Relaxed structures from a DFT study of an adatom of Pd on free-standing monolayer InSe

They can include metastable forms and reference structures, such as a clean host or a free molecule. Learned potentials proposed many of the starting structures, and made any amorphous part.

A slab (In72PdSe72, charge +1, net moment 1 μB), relaxed in HSE06:
145
Lattice="24.2335 0 0 -12.1167 20.9868 0 0 0 21" pbc="T T F"
Se -0.011 2.32 7.83
Se 4.053 2.323 7.789
Se 8.079 2.331 7.799
Se 12.111 2.33 7.798
Se 16.131 2.315 7.781
Se 20.212 2.322 7.816
Se -2.018 5.834 7.81
Se 6.06 5.832 7.791
Se 10.097 5.829 7.794
Se 14.134 5.831 7.795
Se 2.018 5.858 7.776
Se 18.178 5.859 7.781
Se -4.038 9.33 7.81
Se -0.005 9.334 7.806
Se 4.035 9.336 7.79
Se 8.076 9.329 7.79
Se 12.118 9.328 7.794
Se 16.155 9.334 7.799
Se -6.058 12.827 7.806
Se -2.024 12.829 7.808
Se 2.012 12.83 7.802
Se 6.049 12.824 7.79
Se 10.096 12.823 7.792
Se 14.138 12.825 7.799
Se -8.077 16.323 7.811
Se -4.042 16.325 7.81
Se -0.006 16.325 7.808
Se 4.031 16.324 7.806
Se 8.053 16.31 7.777
Se 12.131 16.316 7.79
Se -10.09 19.817 7.807
Se -6.058 19.82 7.811
Se -2.02 19.82 7.805
Se 2.018 19.819 7.81
Se 6.056 19.817 7.811
Se 10.103 19.836 7.83
In 2.04 3.522 8.984
In 6.069 3.506 9.049
In 14.12 3.503 9.048
In 18.155 3.509 8.956
In 4.05 7.01 9.042
In 8.081 6.999 9.047
In 12.111 6.999 9.049
In 16.143 7.007 9.048
In 6.059 10.493 9.046
In 10.096 10.489 9.047
In 8.071 13.975 9.042
In 12.115 13.978 9.05
In 10.087 17.46 8.985
In 4.049 -0.001 9.062
In 8.083 0.003 9.059
In 12.111 0.002 9.059
In -2.015 3.517 9.053
In 10.095 3.502 9.053
In -4.039 7.008 9.062
In 0.006 7.011 9.057
In -6.063 10.498 9.059
In -2.021 10.504 9.064
In 2.021 10.5 9.055
In 14.131 10.494 9.054
In -4.042 13.994 9.065
In -0.005 13.994 9.063
In 4.034 13.987 9.055
In 16.155 13.986 9.06
In -10.091 17.481 9.062
In -6.056 17.488 9.067
In -2.023 17.49 9.065
In 2.01 17.486 9.064
In 6.048 17.476 9.057
In -12.09 20.971 9.064
In 4.029 20.981 9.062
In 8.064 20.974 9.054
In 18.054 3.567 11.744
In 14.109 3.506 11.849
In 2.1 3.592 11.771
In 4.06 7.024 11.843
In 8.083 7.001 11.847
In 12.11 7 11.849
In 16.135 7.015 11.85
In 6.06 10.492 11.846
In 10.096 10.487 11.847
In 8.064 13.959 11.844
In 10.056 17.373 11.772
In 4.06 0.006 11.863
In 8.085 0.005 11.859
In 12.11 0.002 11.859
In 20.097 0.001 11.853
In 6.072 3.51 11.851
In 10.092 3.504 11.854
In 22.161 3.584 11.853
In -4.043 7.01 11.865
In 0.013 7.019 11.858
In -6.063 10.498 11.859
In -2.022 10.504 11.863
In 2.022 10.503 11.855
In 14.128 10.495 11.855
In -4.043 13.994 11.865
In -0.006 13.995 11.863
In 4.032 13.985 11.855
In 12.113 13.974 11.851
In 16.156 13.983 11.859
In -6.059 17.489 11.867
In -2.024 17.491 11.865
In 2.009 17.486 11.863
In 6.044 17.466 11.858
In 14.142 17.468 11.864
In -12.008 20.921 11.862
In 4.025 20.983 11.864
Se 8.074 2.337 13.113
Se 12.111 2.334 13.114
Se 16.158 2.344 13.097
Se 4.022 2.352 13.095
Se 6.061 5.838 13.103
Se 10.096 5.833 13.108
Se 14.132 5.832 13.106
Se 18.166 5.821 13.097
Se -2.008 5.853 13.146
Se 2.037 5.856 13.106
Se -4.043 9.329 13.119
Se 0.001 9.337 13.115
Se 4.042 9.338 13.109
Se 8.077 9.328 13.104
Se 12.113 9.327 13.108
Se 16.151 9.331 13.114
Se -6.061 12.823 13.119
Se -2.024 12.829 13.121
Se 2.015 12.828 13.115
Se 6.05 12.818 13.11
Se 10.091 12.819 13.103
Se 14.13 12.827 13.114
Se -8.08 16.314 13.119
Se -4.043 16.326 13.121
Se -0.005 16.325 13.12
Se 4.031 16.318 13.115
Se 8.063 16.294 13.106
Se 12.091 16.329 13.095
Se -6.051 19.827 13.119
Se -2.019 19.825 13.119
Se 2.016 19.823 13.118
Se 6.044 19.8 13.145
Pd 22.254 1.152 13.222
Se 0.154 2.395 13.224
Se 20.074 2.399 13.199
Se 10.116 19.662 13.219
Se -10.048 19.793 13.162

A slab (In72PdSe72), relaxed in HSE06:
145
Lattice="24.2335 0 0 -12.1167 20.9868 0 0 0 21" pbc="T T F"
Se -0.004 2.328 7.81
Se 8.07 2.337 7.758
Se 12.113 2.336 7.753
Se 16.155 2.337 7.758
Se 4.025 2.352 7.774
Se 20.2 2.354 7.772
Se -2.02 5.83 7.793
Se 2.012 5.83 7.793
Se 6.05 5.84 7.763
Se 10.091 5.838 7.754
Se 14.134 5.838 7.753
Se 18.175 5.841 7.762
Se -4.04 9.336 7.776
Se -0.004 9.333 7.782
Se 4.032 9.336 7.777
Se 8.069 9.336 7.764
Se 12.112 9.338 7.759
Se 16.156 9.336 7.763
Se -6.066 12.838 7.792
Se -2.024 12.833 7.782
Se 2.016 12.833 7.782
Se 6.058 12.838 7.793
Se 10.078 12.834 7.777
Se 14.146 12.834 7.776
Se -8.094 16.337 7.813
Se -4.05 16.33 7.792
Se -0.004 16.327 7.776
Se 4.043 16.33 7.793
Se 8.085 16.335 7.811
Se -6.056 19.814 7.774
Se -2.023 19.822 7.762
Se 2.014 19.822 7.762
Se 6.046 19.812 7.773
Se 12.113 16.362 7.866
Se -10.132 19.812 7.868
Se 10.123 19.81 7.872
In 4.046 0.014 9.001
In 8.08 0.008 9.018
In 12.112 0.007 9.012
In 16.144 0.008 9.019
In 20.176 0.016 8.998
In 6.059 3.51 9.019
In 10.094 3.505 9.007
In 14.132 3.505 9.006
In 18.166 3.51 9.018
In -4.046 7.004 9.029
In -0.004 7.005 9.042
In 4.037 7.004 9.03
In 8.074 7.002 9.013
In 12.113 7.001 9.007
In 16.151 7.003 9.012
In -6.063 10.498 9.029
In -2.023 10.501 9.035
In 2.015 10.501 9.035
In 6.054 10.498 9.03
In 10.091 10.494 9.02
In 14.134 10.493 9.02
In -4.041 13.997 9.042
In -0.004 13.998 9.035
In 4.033 13.997 9.043
In 12.113 13.985 9.007
In -2.022 17.497 9.029
In 2.014 17.497 9.029
In -0.003 0.036 9.138
In -2.02 3.503 9.057
In 2.011 3.504 9.057
In -8.081 14.001 9.057
In 8.072 14.002 9.058
In -10.082 17.484 9.137
In -6.065 17.493 9.058
In 6.058 17.493 9.058
In 10.071 17.48 9.138
In 4.093 0.043 11.785
In 8.094 0.011 11.817
In 12.113 0.01 11.811
In 16.132 0.01 11.818
In 20.13 0.043 11.781
In 6.068 3.52 11.818
In 10.097 3.506 11.805
In 14.129 3.506 11.805
In 18.158 3.52 11.817
In -0.004 7.008 11.841
In 4.04 7.007 11.829
In 8.077 7.001 11.812
In 12.113 6.997 11.806
In 16.149 7.001 11.812
In 20.185 7.007 11.828
In -6.061 10.494 11.828
In -2.023 10.501 11.834
In 2.015 10.501 11.835
In 6.053 10.493 11.829
In 10.087 10.48 11.819
In 14.138 10.48 11.818
In 12.112 13.93 11.792
In -4.039 13.996 11.841
In -0.004 13.998 11.835
In 4.03 13.996 11.841
In -2.017 17.498 11.828
In 2.01 17.498 11.828
In -0.009 0.092 11.945
In 2.021 3.511 11.86
In 22.204 3.511 11.86
In -8.079 13.99 11.86
In 8.069 13.99 11.861
In -10.036 17.46 11.941
In -6.055 17.498 11.86
In 6.049 17.498 11.861
In 10.027 17.453 11.943
Se 8.085 2.345 13.066
Se 12.113 2.342 13.062
Se 16.141 2.345 13.066
Se 4.063 2.355 13.082
Se 20.162 2.354 13.081
Se 6.063 5.844 13.078
Se 10.096 5.834 13.063
Se 14.13 5.834 13.062
Se 18.162 5.844 13.077
Se -2.031 5.852 13.092
Se 2.023 5.852 13.093
Se -4.043 9.334 13.086
Se -0.004 9.339 13.092
Se 4.035 9.334 13.087
Se 8.071 9.322 13.078
Se 12.113 9.321 13.068
Se 16.154 9.322 13.078
Se -6.052 12.817 13.093
Se -2.02 12.83 13.091
Se 2.011 12.83 13.092
Se 6.043 12.817 13.093
Se 10.092 12.799 13.083
Se 14.133 12.799 13.082
Se -4.026 16.329 13.092
Se -0.004 16.33 13.086
Se 4.019 16.329 13.092
Pd 12.101 18.684 13.081
Se -6.035 19.845 13.08
Se -2.013 19.832 13.077
Se 2.004 19.832 13.077
Se 6.028 19.846 13.08
Se -0.004 2.407 13.175
Se 12.121 16.131 13.242
Se -8.025 16.296 13.166
Se 8.018 16.295 13.171
Se -9.916 19.918 13.242
Se 9.901 19.924 13.247

A slab (In72PdSe72), relaxed in HSE06:
145
Lattice="24.2335 0 0 -12.1167 20.9868 0 0 0 21" pbc="T T F"
Se 12.12 9.33 7.75
Se 4.046 2.318 7.773
Se 8.08 2.327 7.76
Se 12.117 2.327 7.76
Se 16.151 2.318 7.773
Se -2.018 5.817 7.81
Se 2.011 5.843 7.773
Se 6.056 5.828 7.757
Se 10.099 5.828 7.75
Se 14.141 5.828 7.755
Se 18.186 5.843 7.772
Se -4.034 9.322 7.789
Se -0.002 9.322 7.79
Se 4.036 9.332 7.76
Se 8.077 9.33 7.75
Se 16.161 9.332 7.759
Se -6.054 12.828 7.774
Se -2.018 12.825 7.78
Se 2.018 12.828 7.775
Se 6.054 12.828 7.761
Se 10.098 12.83 7.756
Se 14.143 12.828 7.759
Se -8.08 16.33 7.789
Se -4.039 16.325 7.78
Se 0.003 16.325 7.781
Se 4.044 16.33 7.79
Se 8.063 16.326 7.773
Se 12.134 16.326 7.772
Se -10.107 19.828 7.809
Se -6.065 19.822 7.79
Se -2.018 19.819 7.775
Se 2.028 19.822 7.79
Se 6.071 19.828 7.811
Se -0.028 2.316 7.87
Se 20.225 2.316 7.87
Se 10.099 19.856 7.87
In 8.081 0.002 9.027
In 12.117 0.002 9.028
In 2.034 3.506 9.003
In 6.066 3.499 9.017
In 10.099 3.499 9.01
In 14.131 3.499 9.016
In 18.163 3.506 9.003
In 4.044 7.002 9.017
In 8.08 6.997 9.003
In 12.118 6.997 9.003
In 16.153 7.002 9.015
In -6.059 10.495 9.026
In -2.018 10.496 9.04
In 2.023 10.495 9.027
In 6.06 10.495 9.01
In 10.099 10.494 9.003
In 14.138 10.494 9.009
In -8.077 13.99 9.026
In -4.037 13.992 9.032
In 0.001 13.992 9.033
In 4.04 13.99 9.028
In 8.077 13.986 9.016
In 12.121 13.986 9.015
In -6.055 17.489 9.04
In -2.018 17.489 9.033
In 2.019 17.489 9.041
In 10.099 17.475 9.003
In -2.019 3.525 9.139
In -4.033 6.996 9.054
In -0.003 6.995 9.056
In -10.094 17.494 9.054
In 6.058 17.493 9.057
In -12.092 20.974 9.139
In -8.08 20.984 9.056
In 4.043 20.985 9.056
In 8.056 20.975 9.139
In 8.085 0.003 11.826
In 12.112 0.003 11.827
In 2.079 3.532 11.787
In 6.079 3.502 11.816
In 10.099 3.501 11.809
In 14.118 3.502 11.815
In 18.118 3.533 11.787
In 4.053 7.012 11.816
In 8.083 6.999 11.802
In 12.114 6.999 11.802
In 16.143 7.012 11.814
In -6.062 10.499 11.825
In -2.018 10.499 11.838
In 2.026 10.498 11.826
In 6.062 10.493 11.809
In 10.099 10.49 11.802
In 14.135 10.493 11.808
In -8.075 13.986 11.825
In -4.037 13.992 11.832
In 0.001 13.993 11.833
In 4.039 13.986 11.827
In 8.073 13.974 11.815
In 12.125 13.973 11.814
In 10.099 17.422 11.787
In -6.053 17.488 11.838
In -2.018 17.489 11.833
In 2.017 17.488 11.84
In 4.048 0.003 11.858
In 16.149 0.003 11.859
In -2.018 3.573 11.944
In -4.044 7.004 11.857
In 0.008 7.002 11.859
In -10.093 17.481 11.857
In 6.057 17.482 11.86
In -12.05 20.951 11.945
In 8.016 20.951 11.944
Pd 22.219 1.168 13.092
Se 4.068 2.35 13.081
Se 8.091 2.337 13.075
Se 12.107 2.337 13.075
Se 16.129 2.35 13.081
Se 2.049 5.846 13.081
Se 6.071 5.837 13.064
Se 10.099 5.834 13.059
Se 14.126 5.837 13.063
Se 18.148 5.847 13.079
Se -4.045 9.344 13.091
Se 0.009 9.343 13.091
Se 4.05 9.336 13.075
Se 8.082 9.327 13.059
Se 12.115 9.327 13.059
Se 16.148 9.336 13.074
Se -6.057 12.826 13.083
Se -2.018 12.83 13.089
Se 2.021 12.826 13.084
Se 6.058 12.814 13.075
Se 10.099 12.813 13.063
Se 14.14 12.814 13.074
Se -8.067 16.31 13.091
Se -4.034 16.322 13.089
Se -0.002 16.322 13.09
Se 4.031 16.31 13.092
Se 8.08 16.291 13.081
Se 12.118 16.291 13.079
Se -6.04 19.821 13.091
Se -2.018 19.822 13.084
Se 2.004 19.821 13.092
Se 20.017 2.435 13.245
Se -2.019 5.896 13.166
Se 10.097 19.616 13.246
Se -10.039 19.788 13.167
Se 6.004 19.79 13.167
Se 0.181 2.437 13.25

A slab (In72PdSe72, charge -1, net moment 1 μB), relaxed in HSE06:
145
Lattice="24.2335 0 0 -12.1167 20.9868 0 0 0 21" pbc="T T F"
Se -10.038 19.768 7.527
Se 4.015 2.328 7.627
Se 8.069 2.331 7.587
Se 12.116 2.334 7.593
Se 16.165 2.343 7.62
Se -0.029 2.384 7.593
Se 6.05 5.826 7.589
Se 10.091 5.832 7.584
Se 14.132 5.832 7.594
Se 18.175 5.819 7.623
Se -4.032 9.317 7.606
Se 0.001 9.311 7.619
Se 4.035 9.328 7.595
Se 8.073 9.331 7.59
Se 12.113 9.332 7.586
Se 16.157 9.326 7.595
Se -6.047 12.816 7.593
Se -2.008 12.815 7.606
Se 2.028 12.824 7.607
Se 6.06 12.832 7.595
Se 10.103 12.837 7.596
Se 14.134 12.832 7.601
Se -8.068 16.311 7.607
Se -4.023 16.314 7.596
Se 0.017 16.323 7.605
Se 4.056 16.339 7.619
Se 8.071 16.338 7.626
Se -6.041 19.81 7.596
Se -2.007 19.817 7.587
Se 2.035 19.823 7.603
Se 10.081 19.838 7.635
Se -2.026 5.794 7.693
Se 2.009 5.817 7.653
Se 12.115 16.346 7.66
Se 6.106 19.854 7.718
Se 20.214 2.316 7.753
In 0.072 0.008 8.796
In 12.125 -0.002 8.845
In 10.089 3.498 8.837
In 8.068 6.996 8.838
In 12.109 7 8.839
In -6.053 10.487 8.849
In 6.053 10.502 8.846
In 10.094 10.505 8.84
In 14.134 10.497 8.843
In -8.068 13.984 8.85
In -2.008 17.488 8.848
In -8.085 20.958 8.844
In -4.029 20.984 8.842
In 16.153 0.016 8.888
In 1.984 3.472 8.901
In 6.047 3.494 8.851
In 14.134 3.501 8.854
In 18.167 3.503 8.918
In -0.006 6.991 8.913
In 4.041 6.999 8.859
In 16.153 6.995 8.854
In 20.182 6.995 8.889
In -2.016 10.483 8.867
In 2.02 10.489 8.86
In -4.031 13.983 8.851
In 0.01 13.99 8.857
In 4.049 14.001 8.859
In 8.081 14.003 8.857
In 12.116 14.001 8.871
In -10.083 17.501 8.894
In -6.049 17.477 8.85
In 2.034 17.495 8.867
In 6.07 17.493 8.916
In 10.086 17.524 8.926
In -1.992 3.477 9.009
In 8.14 20.973 9.032
In 12.129 20.274 11.503
In 6.039 3.489 11.648
In 10.079 3.499 11.636
In 8.063 6.992 11.637
In 12.101 7 11.636
In -6.058 10.492 11.647
In 6.054 10.504 11.644
In 10.09 10.498 11.638
In 14.13 10.493 11.641
In -8.06 13.962 11.647
In -2.006 17.486 11.647
In -8.07 20.952 11.644
In -4.03 20.981 11.638
In -0.013 20.984 11.643
In 16.108 0.012 11.679
In 1.955 3.437 11.703
In 14.112 3.506 11.653
In 18.126 3.527 11.715
In -0.016 6.987 11.71
In 4.037 7.003 11.653
In 16.137 7.007 11.653
In 20.168 7.018 11.682
In -2.018 10.488 11.667
In 2.019 10.492 11.66
In -4.03 13.983 11.651
In 0.009 13.99 11.655
In 4.048 14 11.66
In 8.085 14.013 11.653
In 12.117 13.983 11.668
In -10.042 17.442 11.7
In -6.037 17.472 11.65
In 2.033 17.493 11.667
In 6.091 17.501 11.714
In 10.227 17.637 11.732
In -1.973 3.453 11.819
In 8.133 20.982 11.85
Se 4.044 2.302 12.895
Se 8.071 2.328 12.892
Se 12.09 2.333 12.894
Se 16.096 2.346 12.942
Se 2.044 5.835 12.901
Se 6.058 5.825 12.9
Se 10.085 5.83 12.889
Se 14.11 5.842 12.9
Se -2.071 5.892 12.947
Se 18.135 5.873 12.943
Se 0.004 9.344 12.929
Se 4.046 9.336 12.908
Se 8.072 9.323 12.889
Se 12.108 9.327 12.892
Se 16.146 9.338 12.9
Se -4.051 9.356 12.925
Se -6.042 12.812 12.908
Se -2.011 12.827 12.908
Se 2.026 12.827 12.907
Se 6.064 12.825 12.903
Se 10.092 12.811 12.906
Se 14.149 12.808 12.905
Se -8.009 16.262 12.927
Se -4.013 16.312 12.903
Se 0.007 16.32 12.907
Se 4.039 16.318 12.926
Se 8.126 16.313 12.895
Se -6.024 19.805 12.893
Se -2.021 19.816 12.902
Se 1.974 19.82 12.925
Se 5.962 19.838 12.941
Se 20.113 2.396 13.014
Se 12.169 16.276 12.954
Se -9.959 19.737 12.99
Pd 22.884 0.706 13.139
Se 0.034 2.688 13.299
Se 9.656 19.578 13.473

A slab (In72PdSe72, charge -1, net moment 1 μB), relaxed in HSE06:
145
Lattice="24.2335 0 0 -12.1167 20.9868 0 0 0 21" pbc="T T F"
Se 10.099 5.827 7.747
Se 8.077 9.329 7.746
Se 12.12 9.328 7.749
Se 4.045 2.317 7.768
Se 8.08 2.327 7.755
Se 12.118 2.327 7.759
Se 16.151 2.319 7.778
Se -2.021 5.818 7.81
Se 2.009 5.842 7.769
Se 6.056 5.828 7.75
Se 14.141 5.827 7.758
Se 18.184 5.841 7.777
Se -4.036 9.32 7.788
Se -0.004 9.321 7.786
Se 4.035 9.332 7.754
Se 16.16 9.33 7.761
Se -6.055 12.826 7.772
Se -2.019 12.824 7.776
Se 2.017 12.827 7.769
Se 6.054 12.828 7.756
Se 10.098 12.829 7.754
Se 14.142 12.826 7.759
Se -8.081 16.328 7.787
Se -4.039 16.323 7.775
Se 0.002 16.324 7.776
Se 4.044 16.33 7.788
Se 8.063 16.326 7.773
Se 12.132 16.325 7.772
Se -10.107 19.826 7.805
Se -6.065 19.821 7.785
Se -2.018 19.818 7.77
Se 2.028 19.822 7.789
Se 6.069 19.828 7.812
Se -0.03 2.314 7.873
Se 20.222 2.316 7.875
Se 10.098 19.855 7.874
In 8.08 0.001 9.022
In 12.116 0.001 9.025
In 2.033 3.505 9.001
In 6.065 3.498 9.011
In 10.098 3.498 9.006
In 14.13 3.499 9.019
In 18.163 3.505 9.012
In 4.043 7.001 9.01
In 8.079 6.996 8.998
In 12.117 6.996 9.003
In 16.152 7.001 9.019
In -6.06 10.494 9.026
In -2.019 10.495 9.037
In 2.022 10.494 9.021
In 6.059 10.494 9.004
In 10.098 10.493 9
In 14.137 10.493 9.009
In -8.077 13.989 9.025
In -4.038 13.991 9.029
In 0 13.991 9.028
In 4.039 13.989 9.023
In 8.076 13.985 9.014
In 12.12 13.985 9.015
In -6.056 17.488 9.035
In -2.019 17.489 9.028
In 2.018 17.488 9.038
In 10.098 17.475 9.006
In -2.02 3.525 9.143
In -4.034 6.995 9.057
In -0.004 6.994 9.053
In -10.095 17.494 9.052
In 6.057 17.494 9.056
In -12.09 20.972 9.142
In -8.081 20.983 9.051
In 4.043 20.984 9.058
In 8.055 20.974 9.145
In 8.085 0.002 11.823
In 12.11 0.002 11.826
In 2.079 3.532 11.787
In 6.079 3.501 11.812
In 10.098 3.501 11.808
In 14.116 3.501 11.82
In 18.116 3.533 11.799
In 4.052 7.012 11.811
In 8.082 6.998 11.799
In 12.113 6.998 11.804
In 16.143 7.012 11.821
In -6.063 10.498 11.827
In -2.019 10.498 11.838
In 2.025 10.498 11.823
In 6.061 10.492 11.805
In 10.097 10.488 11.801
In 14.134 10.492 11.811
In -8.076 13.985 11.826
In -4.038 13.992 11.83
In 0 13.992 11.829
In 4.038 13.985 11.824
In 8.07 13.972 11.815
In 12.124 13.972 11.816
In 10.098 17.421 11.792
In -6.054 17.487 11.836
In -2.019 17.488 11.83
In 2.016 17.487 11.839
In 4.048 0.001 11.857
In 16.146 0.002 11.863
In -4.045 7.004 11.862
In 0.006 7.002 11.859
In -10.094 17.48 11.858
In 6.056 17.48 11.861
In -2.02 3.571 11.953
In -12.049 20.948 11.952
In 8.015 20.951 11.954
Pd 22.23 1.163 13.092
Se 4.071 2.348 13.078
Se 8.09 2.336 13.073
Se 12.103 2.335 13.077
Se 16.124 2.348 13.087
Se 2.051 5.848 13.079
Se 6.07 5.836 13.059
Se 10.096 5.833 13.059
Se 14.124 5.837 13.067
Se 18.147 5.85 13.087
Se -4.046 9.347 13.093
Se 0.009 9.345 13.089
Se 4.049 9.336 13.071
Se 8.08 9.325 13.057
Se 12.113 9.326 13.06
Se 16.146 9.338 13.078
Se -6.057 12.827 13.083
Se -2.019 12.831 13.087
Se 2.019 12.825 13.081
Se 6.055 12.812 13.073
Se 10.097 12.811 13.063
Se 14.14 12.813 13.076
Se -8.066 16.308 13.09
Se -4.034 16.321 13.087
Se -0.005 16.32 13.087
Se 4.027 16.307 13.091
Se 8.077 16.287 13.082
Se 12.119 16.289 13.082
Se -6.039 19.819 13.088
Se -2.02 19.82 13.082
Se 1.999 19.818 13.093
Se -2.019 5.898 13.169
Se -10.036 19.786 13.169
Se 5.999 19.787 13.17
Se 0.185 2.446 13.254
Se 20.014 2.432 13.254
Se 10.087 19.608 13.254

A slab (In72PdSe72, charge -1, net moment 1 μB), relaxed in HSE06:
145
Lattice="24.2335 0 0 -12.1167 20.9868 0 0 0 21" pbc="T T F"
Se -0.016 2.41 7.529
Se 4.022 2.314 7.624
Se 8.071 2.325 7.588
Se 12.119 2.324 7.593
Se 16.169 2.329 7.603
Se -2.026 5.842 7.611
Se 6.053 5.823 7.587
Se 10.096 5.822 7.585
Se 14.138 5.822 7.589
Se 18.179 5.82 7.606
Se 2.018 5.852 7.597
Se -4.041 9.338 7.596
Se 0 9.344 7.6
Se 4.041 9.341 7.588
Se 8.079 9.326 7.595
Se 12.116 9.321 7.596
Se 16.154 9.326 7.598
Se -6.064 12.832 7.607
Se -2.022 12.838 7.607
Se 2.029 12.84 7.608
Se 6.068 12.838 7.607
Se 10.109 12.827 7.623
Se 14.125 12.828 7.624
Se -4.051 16.328 7.618
Se 0.005 16.33 7.609
Se 4.063 16.331 7.626
Se -10.06 19.761 7.579
Se -6.071 19.814 7.647
Se -2.019 19.816 7.595
Se 2.028 19.818 7.6
Se 6.076 19.811 7.643
Se 20.214 2.314 7.671
Se -8.109 16.329 7.689
Se 8.129 16.348 7.722
Se 10.112 19.801 7.653
Se 12.109 16.345 7.754
In 0.065 0.061 8.808
In 1.991 3.506 8.844
In 6.049 3.489 8.849
In 10.092 3.488 8.839
In 14.144 3.488 8.845
In 4.041 7.006 8.842
In 8.073 6.987 8.838
In 12.116 6.985 8.841
In 16.157 6.989 8.846
In 6.061 10.501 8.847
In 0.004 20.977 8.848
In 8.081 -0.002 8.858
In -1.998 3.502 8.9
In 18.183 3.49 8.879
In -4.04 7.004 8.856
In -0.007 7.007 8.855
In -6.061 10.498 8.851
In -2.023 10.502 8.854
In 2.024 10.503 8.85
In 10.098 10.489 8.856
In 14.133 10.489 8.856
In -4.046 13.997 8.867
In 0.003 13.998 8.859
In 4.052 14 8.871
In 8.09 13.982 8.892
In 12.116 13.98 8.92
In 16.149 13.977 8.889
In -6.065 17.483 8.908
In -2.022 17.49 8.861
In 2.033 17.492 8.865
In 6.069 17.497 8.924
In -8.118 20.965 8.89
In 4.051 20.982 8.865
In 8.115 20.962 8.941
In -10.099 17.52 9.001
In 10.116 17.546 9.039
In 23.621 0.376 11.514
In 1.996 3.523 11.644
In 6.042 3.485 11.646
In 10.087 3.486 11.638
In 14.136 3.488 11.643
In 4.04 7.008 11.638
In 8.07 6.978 11.636
In 12.113 6.978 11.638
In 16.153 6.989 11.644
In -6.059 10.493 11.649
In 2.024 10.506 11.649
In 6.051 10.484 11.645
In 0.002 20.977 11.646
In 20.359 0.029 11.745
In 18.17 3.501 11.676
In -2.027 3.567 11.705
In -4.052 7.025 11.653
In -0.004 7.022 11.655
In -2.022 10.506 11.653
In 10.092 10.467 11.655
In 14.137 10.469 11.655
In 8.066 13.945 11.683
In 12.118 13.932 11.716
In -4.043 13.995 11.667
In 0.003 13.999 11.657
In 4.049 13.999 11.671
In 16.162 13.956 11.682
In -6.074 17.48 11.706
In -2.021 17.489 11.66
In 2.031 17.492 11.665
In 6.085 17.506 11.723
In -8.17 20.961 11.692
In -4.039 20.981 11.652
In 4.052 20.982 11.66
In -10.11 17.548 11.812
In 10.124 17.538 11.856
Se 4.018 2.347 12.891
Se 8.073 2.333 12.899
Se 12.109 2.328 12.891
Se 16.141 2.334 12.913
Se 6.052 5.825 12.891
Se 10.091 5.818 12.891
Se 14.131 5.821 12.895
Se 18.167 5.849 12.91
Se -2.036 5.92 12.933
Se 2.027 5.869 12.894
Se -4.042 9.349 12.912
Se 4.036 9.329 12.904
Se 8.066 9.302 12.896
Se 12.115 9.298 12.902
Se 16.161 9.313 12.903
Se 0.003 9.356 12.906
Se -6.039 12.8 12.926
Se -2.014 12.833 12.91
Se 2.019 12.832 12.91
Se 6.036 12.786 12.929
Se 10.081 12.766 12.945
Se 14.155 12.767 12.944
Se -8.048 16.247 12.945
Se 8.048 16.23 12.949
Se -4.024 16.319 12.928
Se 0.003 16.327 12.91
Se 4.033 16.322 12.933
Se -6.049 19.84 12.896
Se -2.014 19.822 12.908
Se 2.014 19.825 12.91
Se 6.058 19.86 12.911
Se 20.184 2.397 12.959
Se 0.005 2.504 13.004
Se 12.139 16.218 13.016
Pd 12.044 19.45 13.128
Se -9.782 19.674 13.287
Se 9.655 19.566 13.471
